Relaxed point defects in Cd2OS (I-42d)

Each is one defect in a periodic cell, named by the atoms that it adds and removes. Nearby atoms may have rearranged, and its site needn't be the most stable one. Unless it was free, the lattice is the bulk crystal's, which may come from another functional.

One Cd vacancy (Cd23O12S12), relaxed in r2SCAN:
47
Lattice="2.7392 -8.2176 -5.4022 2.7392 8.2176 -5.4022 8.2176 -2.7392 5.4022" pbc="T T T"
O 5.489 -2.783 -8.087
Cd 3.876 -3.685 -6.949
Cd 4.137 1.676 -6.866
Cd 6.69 -1.82 -6.58
S 5.556 0.046 -5.454
S 10.809 0.013 -5.522
O 8.206 -2.806 -5.419
O 2.758 -2.729 -5.399
O 2.762 2.722 -5.418
O 8.179 2.81 -5.363
S 5.433 -6.108 -4.85
Cd 7.168 -4.283 -4.1
Cd 12.719 -4.033 -4.09
Cd 3.919 -1.392 -4.066
Cd 3.867 4.1 -4.12
Cd 9.301 -1.398 -4.048
Cd 7.146 1.424 -4.002
S 5.396 -7.484 -3.26
S 5.579 -2.792 -2.776
O 8.334 -5.485 -2.67
S 10.972 -2.769 -2.719
O 2.816 -0.055 -2.723
O 8.231 0 -2.715
O 8.118 5.571 -2.677
O 2.638 -5.259 -2.586
S 5.38 2.705 -2.618
Cd 6.802 -6.421 -1.365
Cd 1.361 -1.146 -1.424
Cd 6.882 -1.118 -1.376
Cd 9.628 1.1 -1.369
Cd 6.894 4.32 -1.35
Cd 9.574 -9.89 -1.26
Cd 4.081 -4.321 -1.349
Cd 9.563 -4.303 -1.288
Cd 4.114 0.972 -1.272
O 10.914 5.336 -0.175
O 5.567 -0.056 0.03
S 8.21 -2.703 0.066
S 2.775 -2.638 0.092
S 8.25 2.708 0.05
Cd 9.861 -6.951 1.269
Cd 9.974 -1.407 1.34
Cd 6.503 -4.025 1.407
Cd 6.638 1.304 1.393
Cd 4.321 -1.193 1.471
S 8.181 -5.507 2.582
S 8.301 -0.101 2.748

One Cd vacancy (Cd23O12S12, charge +2), loosely relaxed in r2SCAN:
47
Lattice="2.7392 -8.2176 -5.4022 2.7392 8.2176 -5.4022 8.2176 -2.7392 5.4022" pbc="T T T"
O 5.452 -2.869 -8.042
Cd 4.008 -3.97 -6.796
Cd 4.133 1.578 -6.803
Cd 6.692 -1.914 -6.597
S 5.631 0.039 -5.499
O 8.271 -2.743 -5.422
O 2.836 2.657 -5.42
O 8.146 2.813 -5.301
S 5.439 5.652 -5.118
S 5.331 -5.633 -5.017
Cd 12.735 -4.14 -4.055
Cd 3.868 -1.363 -4.134
Cd 9.316 -1.247 -4.123
Cd 7.19 -4.052 -4.02
Cd 3.844 4.001 -4.009
Cd 7.07 1.443 -3.926
S 4.376 -6.468 -3.332
S 11.007 -2.66 -2.857
O 3.21 -5.442 -2.82
O 8.227 -5.449 -2.7
S 5.5 -2.668 -2.699
O 2.78 -0.061 -2.724
O 8.23 0.026 -2.697
S 11.213 2.436 -2.686
O 8.323 5.27 -2.63
S 5.336 2.658 -2.482
Cd 6.606 -6.301 -1.496
Cd 9.648 -4.279 -1.441
Cd 1.375 -1.123 -1.393
Cd 6.914 -1.058 -1.32
Cd 9.619 1.027 -1.299
Cd 6.915 4.263 -1.277
Cd 9.623 -9.966 -1.244
Cd 4.023 0.904 -1.217
Cd 4.126 -4.084 -1.121
S 7.962 -8.187 -0.414
O 10.986 -5.468 -0.09
O 10.937 5.292 -0.108
S 8.199 -2.805 0.028
O 5.489 -0.036 0.105
S 8.279 2.644 0.083
Cd 9.739 -6.944 0.931
Cd 4.791 -1.654 1.303
Cd 9.915 -1.437 1.318
Cd 6.61 1.347 1.445
Cd 6.784 -4.34 1.506
S 8.231 -0.154 2.7

One Cd vacancy (Cd23O12S12, charge +1, atomic moments summing to 0.8 μB), relaxed in r2SCAN:
47
Lattice="2.7392 -8.2176 -5.4022 2.7392 8.2176 -5.4022 8.2176 -2.7392 5.4022" pbc="T T T"
O 5.489 -2.774 -8.095
O 5.36 2.992 -7.949
Cd 3.873 -3.666 -6.958
Cd 4.121 1.662 -6.829
Cd 6.697 -1.828 -6.584
S 5.577 0.055 -5.471
O 8.21 -2.808 -5.418
O 2.755 -2.722 -5.397
O 2.76 2.716 -5.414
O 8.198 2.803 -5.355
S 5.455 -6.159 -4.839
Cd 7.172 -4.28 -4.095
Cd 12.697 -4.049 -4.089
Cd 3.935 -1.374 -4.087
Cd 9.299 -1.398 -4.057
Cd 3.853 4.09 -4.102
Cd 7.144 1.422 -3.994
S 5.407 -7.504 -3.245
S 5.566 -2.801 -2.783
O 8.341 -5.487 -2.678
S 10.987 -2.759 -2.734
O 2.827 -0.057 -2.728
O 8.231 -0.009 -2.718
O 8.138 5.548 -2.674
S 5.382 2.708 -2.622
Cd 6.826 -6.416 -1.359
Cd 1.413 -1.14 -1.421
Cd 6.883 -1.135 -1.38
Cd 9.602 1.07 -1.351
Cd 9.563 -9.871 -1.285
Cd 4.112 -4.305 -1.315
Cd 9.572 -4.296 -1.305
Cd 4.147 0.959 -1.292
Cd 6.885 4.314 -1.349
O 10.89 5.295 -0.222
S 8.101 -8.186 -0.1
O 5.577 -0.063 0.033
S 8.256 2.705 0.044
S 8.22 -2.714 0.067
S 2.773 -2.646 0.104
Cd 9.876 -6.929 1.265
Cd 6.532 -4.042 1.41
Cd 9.967 -1.408 1.351
Cd 6.648 1.3 1.394
Cd 4.358 -1.225 1.455
S 8.211 -5.519 2.636
S 8.308 -0.097 2.763

One Cd vacancy (Cd23O12S12, charge +4), loosely relaxed in r2SCAN:
47
Lattice="2.7392 -8.2176 -5.4022 2.7392 8.2176 -5.4022 8.2176 -2.7392 5.4022" pbc="T T T"
O 5.509 -2.681 -8.081
Cd 4.009 -3.602 -6.87
Cd 6.886 -1.525 -6.828
Cd 4.015 1.476 -6.736
O 8.215 -2.615 -5.474
O 2.736 -2.725 -5.394
S 5.554 0.078 -5.404
O 2.759 2.673 -5.426
O 8.212 2.711 -5.287
S 5.413 5.456 -5.277
O 2.969 -7.898 -4.903
S 3.761 -6.784 -4.246
Cd 3.948 -1.371 -4.148
Cd 9.21 -1.194 -4.065
Cd 7.477 -3.952 -3.979
Cd 3.704 4.044 -4.023
Cd 12.553 -4.045 -3.932
Cd 7.022 1.481 -3.883
O 2.909 -6.041 -3.248
S 5.246 -7.902 -2.986
O 8.252 -5.528 -2.756
S 5.482 -2.92 -2.841
S 10.808 -2.699 -2.765
O 2.852 -0.043 -2.703
O 8.178 5.496 -2.709
O 8.091 0.01 -2.63
S 10.969 2.556 -2.647
S 5.331 2.834 -2.508
Cd 9.493 -9.693 -1.553
Cd 1.58 -1.342 -1.587
Cd 4.367 0.845 -1.456
Cd 6.732 -6.425 -1.434
Cd 9.531 -4.356 -1.334
Cd 6.855 -1.268 -1.339
Cd 9.498 0.984 -1.26
Cd 6.891 4.418 -1.281
Cd 4.286 -4.19 -1.087
S 8.057 -8.196 -0.176
S 8.294 2.787 0.036
S 8.188 -2.811 0.103
O 5.563 -0.07 0.075
Cd 9.691 -6.834 1.109
Cd 9.946 -1.472 1.311
Cd 4.33 -1.335 1.37
Cd 6.721 1.313 1.375
Cd 6.601 -4.181 1.495
S 8.452 -0.052 2.782

One Cd vacancy (Cd23O12S12, charge +3, atomic moments summing to 0.7 μB), loosely relaxed in r2SCAN:
47
Lattice="2.7392 -8.2176 -5.4022 2.7392 8.2176 -5.4022 8.2176 -2.7392 5.4022" pbc="T T T"
O 5.479 -2.836 -8.07
Cd 3.98 -3.904 -6.869
Cd 6.681 -1.915 -6.581
Cd 3.907 1.411 -6.594
S 5.661 0.06 -5.485
O 8.227 -2.764 -5.382
O 2.725 2.663 -5.335
O 8.199 2.784 -5.292
S 5.314 -5.631 -5.227
S 5.483 5.535 -5.173
Cd 3.876 -1.353 -4.152
Cd 12.778 -4.128 -4.071
Cd 9.244 -1.279 -4.07
Cd 7.162 -4.095 -3.991
Cd 3.842 3.981 -3.997
S 4.034 -6.513 -3.872
Cd 7.088 1.451 -3.901
O 3.189 -5.406 -3.151
S 11.02 -2.681 -2.908
O 8.243 -5.479 -2.72
S 5.478 -2.705 -2.732
O 2.775 -0.071 -2.739
O 8.209 0.023 -2.659
S 11.159 2.519 -2.617
O 8.31 5.351 -2.573
S 5.383 2.693 -2.49
Cd 9.69 -4.273 -1.485
Cd 1.452 -1.148 -1.349
Cd 6.898 -1.106 -1.324
Cd 4.1 0.887 -1.315
Cd 9.586 1.05 -1.277
Cd 9.671 -9.963 -1.207
Cd 4.209 -4.17 -1.157
Cd 6.903 4.306 -1.243
Cd 6.999 -6.231 -1.148
S 8.074 -8.256 -0.215
O 10.987 -5.442 -0.105
S 8.181 -2.862 0
O 0.138 -0.07 -0.005
O 5.481 -0.058 0.079
S 8.298 2.707 0.098
Cd 9.79 -6.862 1.052
Cd 4.748 -1.643 1.303
Cd 9.806 -1.468 1.378
Cd 6.612 1.34 1.372
Cd 6.744 -4.264 1.581
S 8.165 -0.13 2.712
